Relaxed structures from a DFT study of these cases:
- a layer of atomic O on the Al/Sc-terminated Al3Sc(111) surface; 4.6 O atoms/nm²
- subsurface interstitial O under the Al/Sc-terminated Al3Sc(111) surface
- inward diffusion of O at the Al/Sc-terminated Al3Sc(111) surface
- outward diffusion of O at the Al/Sc-terminated Al3Sc(111) surface
- the transition state for diffusion of O into the Al/Sc-terminated Al3Sc(111) surface

They can include metastable forms, forms that only their symmetry keeps from distorting, and reference structures, such as a clean host or a free molecule. Many lattices were held, and may come from another functional. Learned potentials proposed many of the starting structures, and made any amorphous part.

A slab (54 Al, 4 O and 18 Sc atoms), relaxed in rev-vdW-DF2 with the first 24 atoms held:
76
Lattice="10.0212 0 0 -5.0106 8.6786 0 0 0 25.3" pbc="T T F"
Sc 3.34 0 5.5
Al 8.351 0 5.5
Al 0.835 1.446 5.5
Al 5.846 1.446 5.5
Sc -1.67 2.893 5.5
Al 3.34 2.893 5.5
Al 0.835 4.339 5.5
Al 5.846 4.339 5.5
Al -1.67 5.786 5.5
Sc 3.34 5.786 5.5
Al -4.176 7.232 5.5
Al 0.835 7.232 5.5
Al 1.67 0 7.862
Sc 6.681 0 7.862
Al -0.835 1.446 7.862
Al 4.176 1.446 7.862
Sc 1.67 2.893 7.862
Al 6.681 2.893 7.862
Al -0.835 4.339 7.862
Al 4.175 4.339 7.862
Sc -3.34 5.786 7.862
Al 1.67 5.786 7.862
Al -0.835 7.232 7.862
Al 4.175 7.232 7.862
Al 5.017 0.004 10.236
Al 2.5 1.447 10.234
Al 7.516 1.447 10.239
Al 0.015 2.891 10.248
Sc 5.013 2.897 10.244
Al -2.495 4.344 10.229
Al 2.503 4.335 10.218
Al 5.03 5.788 10.225
Al -2.503 7.229 10.242
Al 2.497 7.251 10.222
Sc 0.007 5.789 10.257
Sc -5.008 8.677 10.262
Al 8.331 0.008 12.644
Al 0.822 1.435 12.63
Al 5.834 1.465 12.616
Sc -1.656 2.902 12.624
Al 3.318 2.883 12.605
Al 5.866 4.35 12.61
Al -1.659 5.789 12.624
Sc 3.346 5.794 12.553
Al 5.842 7.23 12.648
Sc -1.682 8.677 12.628
Al 0.839 4.354 12.655
Al 0.837 7.246 12.653
O 3.363 5.762 14.698
Al 4.264 4.164 14.854
Sc 6.614 0.108 15.003
Al 4.134 1.389 15.025
Al -0.855 1.482 15.029
Sc 1.66 2.846 15.013
Al 6.746 2.904 15.018
Sc -3.296 5.771 15.002
Al -0.858 7.261 15.027
Al -0.826 4.317 15.075
Al 1.562 5.828 15.098
Al 4.196 7.362 15.091
Al -3.315 8.655 15.08
Al 2.541 1.427 17.349
Sc 4.968 2.967 17.32
Al 7.525 4.303 17.332
Al 2.425 7.374 17.435
Sc -0.008 0.015 17.46
Sc 0.002 5.801 17.452
Al 4.945 0.06 17.611
Al 7.502 1.533 17.617
Al 2.432 4.371 17.574
Al 5.042 5.871 17.58
Al -2.425 7.287 17.638
Al -0.086 2.852 17.657
O 4.064 4.552 18.332
O 0.856 4.207 18.454
O -4.061 7.157 18.462

A slab (54 Al, 4 O and 18 Sc atoms), relaxed in rev-vdW-DF2 with the first 24 atoms held:
76
Lattice="10.0212 0 0 -5.0106 8.6786 0 0 0 25.3" pbc="T T F"
Sc 3.34 0 5.5
Al 8.351 0 5.5
Al 0.835 1.446 5.5
Al 5.846 1.446 5.5
Sc -1.67 2.893 5.5
Al 3.34 2.893 5.5
Al 0.835 4.339 5.5
Al 5.846 4.339 5.5
Al -1.67 5.786 5.5
Sc 3.34 5.786 5.5
Al -4.176 7.232 5.5
Al 0.835 7.232 5.5
Al 1.67 0 7.862
Sc 6.681 0 7.862
Al -0.835 1.446 7.862
Al 4.176 1.446 7.862
Sc 1.67 2.893 7.862
Al 6.681 2.893 7.862
Al -0.835 4.339 7.862
Al 4.175 4.339 7.862
Sc -3.34 5.786 7.862
Al 1.67 5.786 7.862
Al -0.835 7.232 7.862
Al 4.175 7.232 7.862
Sc 0.027 0.001 10.245
Al 2.521 1.443 10.235
Sc 5.006 2.902 10.235
Al 7.515 4.33 10.235
Sc -0.006 5.766 10.244
Al 2.521 7.207 10.152
Al 7.512 1.43 10.265
Al 0.009 2.888 10.255
Al 2.509 4.338 10.262
Al 5.017 5.783 10.27
Al -2.497 7.229 10.254
Al 0.024 8.674 10.263
Al 8.505 0.148 12.571
Al 0.881 1.481 12.635
Al 5.788 1.545 12.635
Sc -1.656 2.921 12.649
Al 3.337 2.903 12.607
Al 5.835 4.348 12.616
Al -1.733 5.761 12.626
Al 0.63 7.173 12.573
Sc 3.313 0.002 12.652
Al 0.827 4.364 12.671
Sc 3.324 5.815 12.689
Al 5.829 7.249 12.67
O 2.267 7.647 13.168
Al 4.213 4.28 14.914
Al -0.806 1.408 15.024
Al 4.185 1.381 15.047
Sc 1.715 2.869 15.016
Al 6.739 2.858 15.049
Sc 6.683 5.739 15.008
Al -0.817 7.189 15.021
Sc 1.678 8.659 14.981
Al -0.817 4.28 15.112
Al -3.288 8.637 15.118
Al 1.732 5.699 15.258
Al 4.225 7.149 15.264
Sc 4.986 2.943 17.346
Al 7.532 4.29 17.349
Al 2.566 1.418 17.357
Sc 0.027 0.005 17.518
Sc -0.004 5.769 17.497
Al 2.443 7.357 17.502
Al 4.975 0.043 17.587
Al 7.508 1.492 17.615
Al 2.445 4.323 17.606
Al 5.079 5.838 17.596
Al -0.097 2.845 17.653
Al -2.403 7.273 17.671
O 4.075 4.541 18.345
O 0.868 4.175 18.479
O -4.043 7.129 18.492

A slab (54 Al, 4 O and 18 Sc atoms), relaxed in rev-vdW-DF2 with the first 24 atoms held:
76
Lattice="10.0212 0 0 -5.0106 8.6786 0 0 0 25.3" pbc="T T F"
Sc 3.34 0 5.5
Al 8.351 0 5.5
Al 0.835 1.446 5.5
Al 5.846 1.446 5.5
Sc -1.67 2.893 5.5
Al 3.34 2.893 5.5
Al 0.835 4.339 5.5
Al 5.846 4.339 5.5
Al -1.67 5.786 5.5
Sc 3.34 5.786 5.5
Al -4.176 7.232 5.5
Al 0.835 7.232 5.5
Al 1.67 0 7.862
Sc 6.681 0 7.862
Al -0.835 1.446 7.862
Al 4.176 1.446 7.862
Sc 1.67 2.893 7.862
Al 6.681 2.893 7.862
Al -0.835 4.339 7.862
Al 4.175 4.339 7.862
Sc -3.34 5.786 7.862
Al 1.67 5.786 7.862
Al -0.835 7.232 7.862
Al 4.175 7.232 7.862
Sc 0.001 0.005 10.245
Al 5.013 0.002 10.229
Al 2.503 1.454 10.233
Al 7.523 1.452 10.235
Al 0.007 2.898 10.241
Sc 5.015 2.896 10.234
Al -2.502 4.346 10.231
Al 2.506 4.341 10.238
Sc 0.002 5.793 10.246
Al 5.009 5.788 10.238
Al -2.508 7.237 10.235
Al 2.502 7.245 10.243
Sc 3.329 0.008 12.605
Al 8.358 0.014 12.616
Al 5.853 1.449 12.594
Al 0.828 1.457 12.614
Sc -1.655 2.916 12.615
Al 3.336 2.894 12.578
Al 5.844 4.339 12.595
Al 0.834 4.359 12.618
Al -1.668 5.796 12.614
Sc 3.327 5.806 12.628
Al 0.824 7.238 12.625
Al 5.833 7.237 12.604
Al 4.191 4.328 14.887
Sc 6.681 0.037 14.959
Al 4.195 1.422 14.984
Al -0.822 1.488 15.033
Sc 1.716 2.912 15
Al 6.73 2.889 14.973
Sc 6.65 5.775 14.961
Al -0.874 7.283 14.987
Al -3.385 8.656 15.015
Al -0.816 4.344 15.067
Al 1.665 5.816 15.085
Al 4.136 7.218 15.064
Al 2.62 1.187 17.247
O 1.944 2.881 17.204
Sc 5.016 2.943 17.286
Al 7.501 4.314 17.271
Sc -0.094 5.899 17.413
Al 2.417 7.359 17.403
Sc 4.95 8.629 17.439
Al 4.942 5.808 17.499
Al 5.024 0.095 17.602
Al 7.534 1.528 17.606
Al 0.032 2.937 17.686
Al -2.51 7.2 17.687
Al 2.32 4.589 17.812
O 4.028 4.455 18.322
O 5.841 7.075 18.433
O 0.671 4.437 18.584

A slab (54 Al, 4 O and 18 Sc atoms), relaxed in rev-vdW-DF2 with the first 24 atoms held:
76
Lattice="10.0212 0 0 -5.0106 8.6786 0 0 0 25.3" pbc="T T F"
Sc 3.34 0 5.5
Al 8.351 0 5.5
Al 0.835 1.446 5.5
Al 5.846 1.446 5.5
Sc -1.67 2.893 5.5
Al 3.34 2.893 5.5
Al 0.835 4.339 5.5
Al 5.846 4.339 5.5
Al -1.67 5.786 5.5
Sc 3.34 5.786 5.5
Al -4.176 7.232 5.5
Al 0.835 7.232 5.5
Al 1.67 0 7.862
Sc 6.681 0 7.862
Al -0.835 1.446 7.862
Al 4.176 1.446 7.862
Sc 1.67 2.893 7.862
Al 6.681 2.893 7.862
Al -0.835 4.339 7.862
Al 4.175 4.339 7.862
Sc -3.34 5.786 7.862
Al 1.67 5.786 7.862
Al -0.835 7.232 7.862
Al 4.175 7.232 7.862
Sc 0.007 0.004 10.242
Al 5.015 0.001 10.232
Al 2.505 1.454 10.236
Al 7.523 1.45 10.233
Al 0.006 2.897 10.239
Sc 5.014 2.897 10.236
Al -2.506 4.345 10.238
Al 2.509 4.347 10.236
Sc -0.003 5.789 10.244
Al 5.013 5.787 10.249
Al -2.505 7.234 10.241
Al 2.509 7.237 10.237
Al 8.358 0.01 12.59
Al 0.837 1.446 12.609
Al 5.845 1.454 12.577
Sc -1.661 2.901 12.623
Al 3.342 2.893 12.588
Al 0.841 4.343 12.6
Al 5.844 4.338 12.608
Al -1.665 5.785 12.628
Al 0.828 7.236 12.599
Al 5.845 7.231 12.618
Sc -1.673 8.674 12.622
Sc 3.329 5.806 12.659
Sc 6.675 0.061 14.89
Sc 1.694 2.871 14.94
Al 4.176 4.31 14.918
Al 4.177 1.419 14.993
Al -0.833 1.468 14.997
Al 6.712 2.895 14.995
Sc 6.661 5.776 14.984
Al -0.804 7.238 15.016
Al 4.172 7.261 15.044
Al -3.31 8.662 15.046
Al -0.805 4.34 15.062
Al 1.692 5.804 15.085
O 2.015 5.767 17.016
Al 2.573 1.416 17.307
Sc 4.984 2.973 17.307
Al 7.516 4.293 17.286
Al 2.55 7.512 17.349
Sc 0.023 0.025 17.413
Al 5.003 0.058 17.503
Sc -0.042 5.74 17.505
Al 7.481 1.554 17.62
Al -0.128 2.839 17.634
Al 5.03 5.881 17.556
Al -2.434 7.316 17.584
Al 2.443 4.15 17.769
O 4.084 4.569 18.369
O -4.045 7.149 18.429
O 0.804 4.125 18.536

A slab (54 Al, 4 O and 18 Sc atoms), relaxed in rev-vdW-DF2 with the first 24 atoms held:
76
Lattice="10.0212 0 0 -5.0106 8.6786 0 0 0 25.3" pbc="T T F"
Sc 3.34 0 5.5
Al 8.351 0 5.5
Al 0.835 1.446 5.5
Al 5.846 1.446 5.5
Sc -1.67 2.893 5.5
Al 3.34 2.893 5.5
Al 0.835 4.339 5.5
Al 5.846 4.339 5.5
Al -1.67 5.786 5.5
Sc 3.34 5.786 5.5
Al -4.176 7.232 5.5
Al 0.835 7.232 5.5
Al 1.67 0 7.862
Sc 6.681 0 7.862
Al -0.835 1.446 7.862
Al 4.176 1.446 7.862
Sc 1.67 2.893 7.862
Al 6.681 2.893 7.862
Al -0.835 4.339 7.862
Al 4.175 4.339 7.862
Sc -3.34 5.786 7.862
Al 1.67 5.786 7.862
Al -0.835 7.232 7.862
Al 4.175 7.232 7.862
Sc 0.006 0.006 10.245
Al 5.013 0.001 10.227
Al 7.52 1.447 10.237
Al 2.504 1.456 10.234
Al 0.006 2.898 10.238
Sc 5.012 2.894 10.243
Al -2.504 4.343 10.234
Al 2.507 4.343 10.236
Sc -0.001 5.79 10.246
Al 5.016 5.788 10.241
Al -2.505 7.235 10.238
Al 2.504 7.24 10.235
Sc 3.342 0.006 12.61
Al 8.358 0.01 12.604
Al 0.843 1.46 12.621
Al 5.845 1.451 12.598
Sc -1.666 2.898 12.612
Al 3.336 2.904 12.602
Al 5.849 4.341 12.601
Al 0.841 4.351 12.612
Al -1.665 5.788 12.613
Sc 3.352 5.811 12.621
Al -4.169 7.244 12.609
Al 0.832 7.231 12.606
Sc 6.66 0.014 14.94
Al 4.167 4.363 14.924
Al 1.725 -0.001 15.04
Al -0.836 1.449 14.985
Al 4.169 1.457 14.987
Sc 1.691 2.937 14.993
Al 6.71 2.886 14.993
Al -0.827 4.332 15.038
Al 1.667 5.809 14.97
Sc 6.67 5.778 14.957
Al -0.847 7.25 15.001
Al 4.18 7.217 15.078
Al 2.577 1.487 17.319
Sc 4.97 3.014 17.311
Al -2.466 4.325 17.273
Al 2.56 7.537 17.35
Sc 0.078 0.039 17.392
Al 4.925 0.145 17.418
Al -0.143 2.835 17.485
Sc 0.098 5.79 17.453
Al 5.148 5.869 17.51
Al 7.499 1.549 17.616
Al -2.353 7.288 17.608
Al 2.463 4.416 18.057
O 1.985 6.151 18.268
O 4.215 4.604 18.407
O -4.006 7.179 18.408
O 0.758 4.019 18.46

A slab (54 Al, 4 O and 18 Sc atoms), relaxed in rev-vdW-DF2 with the first 24 atoms held:
76
Lattice="10.0212 0 0 -5.0106 8.6786 0 0 0 25.3" pbc="T T F"
Sc 3.34 0 5.5
Al 8.351 0 5.5
Al 0.835 1.446 5.5
Al 5.846 1.446 5.5
Sc -1.67 2.893 5.5
Al 3.34 2.893 5.5
Al 0.835 4.339 5.5
Al 5.846 4.339 5.5
Al -1.67 5.786 5.5
Sc 3.34 5.786 5.5
Al -4.176 7.232 5.5
Al 0.835 7.232 5.5
Al 1.67 0 7.862
Sc 6.681 0 7.862
Al -0.835 1.446 7.862
Al 4.176 1.446 7.862
Sc 1.67 2.893 7.862
Al 6.681 2.893 7.862
Al -0.835 4.339 7.862
Al 4.175 4.339 7.862
Sc -3.34 5.786 7.862
Al 1.67 5.786 7.862
Al -0.835 7.232 7.862
Al 4.175 7.232 7.862
Sc 0.021 0 10.229
Al 2.508 1.456 10.247
Al 7.522 1.495 10.182
Sc 5.014 2.894 10.249
Al -2.513 4.361 10.245
Sc -0.001 5.766 10.231
Al -2.492 7.233 10.232
Al -0.006 8.673 10.233
Al 0.025 2.891 10.254
Al 2.518 4.349 10.26
Al 5.003 5.788 10.255
Al 2.494 7.251 10.268
Al 8.334 0.132 12.431
Al 5.869 1.41 12.603
Sc -1.654 2.926 12.631
Al 3.346 2.891 12.615
Al 0.87 4.315 12.629
Al 5.831 4.315 12.622
Al -1.647 5.778 12.62
Al -4.077 7.182 12.575
Al 0.746 7.19 12.587
Sc -1.681 8.672 12.638
Al 0.823 1.407 12.658
Sc 3.327 5.851 12.706
O 3.474 7.783 13.887
Al 4.2 4.294 14.944
Sc 1.718 8.605 14.917
Al 4.212 1.357 15.015
Sc 1.743 2.845 15
Al 6.726 2.807 15.011
Sc 6.702 5.69 14.999
Al -0.838 7.213 15.037
Al -0.78 1.548 15.138
Al -0.778 4.302 15.088
Al -3.347 8.594 15.082
Al 1.664 5.69 15.161
Al 4.249 7.044 15.336
Al 2.578 1.354 17.326
Sc 5.004 2.886 17.334
Al 7.577 4.218 17.332
Al 2.467 7.276 17.444
Sc 0.015 5.731 17.497
Sc -4.967 8.638 17.541
Al 7.523 1.425 17.61
Al 2.499 4.349 17.595
Al -0.002 8.674 17.574
Al -0.054 2.799 17.682
Al 5.138 5.759 17.653
Al -2.398 7.226 17.655
O 4.124 4.462 18.387
O 0.919 4.141 18.454
O -4.023 7.083 18.522

A slab (54 Al, 4 O and 18 Sc atoms), relaxed in rev-vdW-DF2 with the first 24 atoms held:
76
Lattice="10.0212 0 0 -5.0106 8.6786 0 0 0 25.3" pbc="T T F"
Sc 3.34 0 5.5
Al 8.351 0 5.5
Al 0.835 1.446 5.5
Al 5.846 1.446 5.5
Sc -1.67 2.893 5.5
Al 3.34 2.893 5.5
Al 0.835 4.339 5.5
Al 5.846 4.339 5.5
Al -1.67 5.786 5.5
Sc 3.34 5.786 5.5
Al -4.176 7.232 5.5
Al 0.835 7.232 5.5
Al 1.67 0 7.862
Sc 6.681 0 7.862
Al -0.835 1.446 7.862
Al 4.176 1.446 7.862
Sc 1.67 2.893 7.862
Al 6.681 2.893 7.862
Al -0.835 4.339 7.862
Al 4.175 4.339 7.862
Sc -3.34 5.786 7.862
Al 1.67 5.786 7.862
Al -0.835 7.232 7.862
Al 4.175 7.232 7.862
Sc 0.02 0.032 10.198
Al 5.02 0 10.249
Al 2.515 1.45 10.231
Al 7.516 1.462 10.229
Al -0.001 2.903 10.242
Al -2.506 4.347 10.245
Al 2.498 4.325 10.232
Al -2.486 7.241 10.219
Sc 5.008 2.901 10.256
Sc 0.007 5.786 10.262
Al 5.016 5.802 10.259
Al 2.51 7.253 10.263
Al 8.264 0.047 12.581
Al 0.827 1.441 12.625
Al 5.815 1.447 12.644
Al 3.319 2.856 12.612
Sc 8.343 2.886 12.64
Al 0.808 4.317 12.636
Al 5.851 4.344 12.634
Sc 3.293 5.728 12.63
Al -1.66 5.766 12.649
Al -4.109 7.185 12.557
Sc -1.695 8.659 12.639
Al 0.827 7.238 12.661
O 4.297 7.443 13.44
Al 4.184 4.299 14.931
Sc 6.587 0.041 15.049
Al 4.13 1.398 15.029
Al 9.161 1.455 15.047
Sc 1.684 2.886 14.99
Al 6.698 2.867 15.031
Sc 6.703 5.708 15.043
Al -0.853 7.218 15.029
Al -0.832 4.275 15.09
Al 1.673 5.794 15.106
Al -3.323 8.649 15.1
Al 4.084 7.13 15.262
Al 2.516 1.415 17.338
Sc 4.961 2.922 17.347
Al 7.518 4.264 17.341
Sc -0.018 5.77 17.443
Al 2.406 7.335 17.505
Sc 4.994 8.664 17.457
Al 4.932 0.03 17.613
Al 7.492 1.504 17.644
Al -0.079 2.829 17.631
Al 2.437 4.359 17.56
Al 5.044 5.819 17.594
Al -2.429 7.257 17.649
O 4.056 4.512 18.35
O 0.86 4.187 18.434
O -4.075 7.126 18.459

A slab (54 Al, 4 O and 18 Sc atoms), relaxed in rev-vdW-DF2 with the first 24 atoms held:
76
Lattice="10.0212 0 0 -5.0106 8.6786 0 0 0 25.3" pbc="T T F"
Sc 3.34 0 5.5
Al 8.351 0 5.5
Al 0.835 1.446 5.5
Al 5.846 1.446 5.5
Sc -1.67 2.893 5.5
Al 3.34 2.893 5.5
Al 0.835 4.339 5.5
Al 5.846 4.339 5.5
Al -1.67 5.786 5.5
Sc 3.34 5.786 5.5
Al -4.176 7.232 5.5
Al 0.835 7.232 5.5
Al 1.67 0 7.862
Sc 6.681 0 7.862
Al -0.835 1.446 7.862
Al 4.176 1.446 7.862
Sc 1.67 2.893 7.862
Al 6.681 2.893 7.862
Al -0.835 4.339 7.862
Al 4.175 4.339 7.862
Sc -3.34 5.786 7.862
Al 1.67 5.786 7.862
Al -0.835 7.232 7.862
Al 4.175 7.232 7.862
Al 5.014 0.002 10.243
Al 2.503 1.449 10.236
Al 7.52 1.463 10.224
Al 0.015 2.903 10.233
Sc 5.013 2.893 10.243
Al 2.506 4.33 10.231
Al -2.509 4.359 10.227
Al 5.017 5.786 10.232
Al -2.51 7.241 10.238
Al 2.503 7.224 10.225
Sc -0.001 0.007 10.273
Sc -0.001 5.796 10.253
Sc 3.323 -0.001 12.633
Al 8.306 0.003 12.555
Al 0.838 1.472 12.628
Al 5.863 1.454 12.619
Al 3.334 2.884 12.594
Sc -1.657 2.97 12.578
Al 5.85 4.338 12.598
Al 0.845 4.354 12.618
Sc 3.335 5.741 12.6
Al -1.679 5.806 12.619
Al 0.848 7.234 12.639
Al 5.834 7.222 12.622
O 8.634 0.018 14.394
Al 4.191 4.304 14.908
Sc 6.603 0.028 15.027
Al 4.147 1.423 15.007
Sc 1.706 2.912 14.99
Al 6.734 2.898 14.981
Al -0.811 4.38 15.023
Sc 6.653 5.768 14.978
Al -0.876 7.242 15.015
Al 1.719 5.8 15.072
Al -3.316 8.66 15.119
Al -0.824 1.609 15.164
Al 4.161 7.112 15.213
Al 2.563 1.427 17.349
Sc 5.008 2.941 17.308
Al -2.439 4.293 17.299
Sc 0.029 5.786 17.418
Al 2.469 7.347 17.462
Sc 0.061 0.004 17.613
Al 4.961 0.044 17.561
Al 7.549 1.513 17.626
Al 2.505 4.428 17.569
Al 5.107 5.816 17.575
Al -2.392 7.24 17.644
Al -0.031 2.843 17.712
O 0.924 4.227 18.428
O 4.131 4.515 18.353
O -4.027 7.098 18.498

A slab (54 Al, 4 O and 18 Sc atoms), relaxed in rev-vdW-DF2 with the first 24 atoms held:
76
Lattice="10.0212 0 0 -5.0106 8.6786 0 0 0 25.3" pbc="T T F"
Sc 3.34 0 5.5
Al 8.351 0 5.5
Al 0.835 1.446 5.5
Al 5.846 1.446 5.5
Sc -1.67 2.893 5.5
Al 3.34 2.893 5.5
Al 0.835 4.339 5.5
Al 5.846 4.339 5.5
Al -1.67 5.786 5.5
Sc 3.34 5.786 5.5
Al -4.176 7.232 5.5
Al 0.835 7.232 5.5
Al 1.67 0 7.862
Sc 6.681 0 7.862
Al -0.835 1.446 7.862
Al 4.176 1.446 7.862
Sc 1.67 2.893 7.862
Al 6.681 2.893 7.862
Al -0.835 4.339 7.862
Al 4.175 4.339 7.862
Sc -3.34 5.786 7.862
Al 1.67 5.786 7.862
Al -0.835 7.232 7.862
Al 4.175 7.232 7.862
Sc 0.016 0 10.236
Al 2.512 1.448 10.226
Al 7.523 1.448 10.229
Al 0.015 2.895 10.242
Sc 5.017 2.895 10.242
Al -2.503 4.344 10.227
Al 2.509 4.342 10.24
Al -2.503 7.232 10.238
Al 2.509 7.233 10.228
Al 0.015 8.678 10.238
Sc 0.001 5.79 10.255
Al 5.016 5.788 10.253
Al 8.319 0.012 12.515
Al 0.838 1.44 12.623
Al 5.84 1.457 12.622
Sc -1.674 2.924 12.608
Al 3.33 2.884 12.582
Al 5.844 4.346 12.599
Al 0.834 4.354 12.632
Al -1.687 5.801 12.616
Al 0.828 7.233 12.642
Sc -1.659 8.671 12.607
Sc 3.322 5.798 12.657
Al 5.812 7.266 12.658
Al -0.766 1.66 14.923
Al 4.209 4.241 14.882
Sc 6.711 0.028 14.991
Al 4.182 1.398 15.014
Sc 1.723 2.924 14.973
Al 6.725 2.883 15.035
Sc 6.663 5.759 14.982
Al -0.823 7.239 15.011
Al -0.835 4.381 15.071
Al 4.167 7.024 15.122
Al -3.229 8.647 15.06
Al 1.707 5.806 15.161
O 8.802 0.067 15.632
Al 2.479 1.414 17.322
Sc 4.929 2.955 17.331
Al 7.471 4.295 17.341
Sc 9.943 0 17.445
Al 2.374 4.321 17.546
Sc -0.06 5.782 17.477
Al 4.996 5.866 17.516
Al 4.908 0.055 17.585
Al -0.156 2.847 17.597
Al -2.493 7.282 17.634
Al 2.296 7.337 17.684
Al 7.385 1.573 17.839
O 4.001 4.568 18.278
O 0.804 4.165 18.428
O 5.883 7.148 18.443
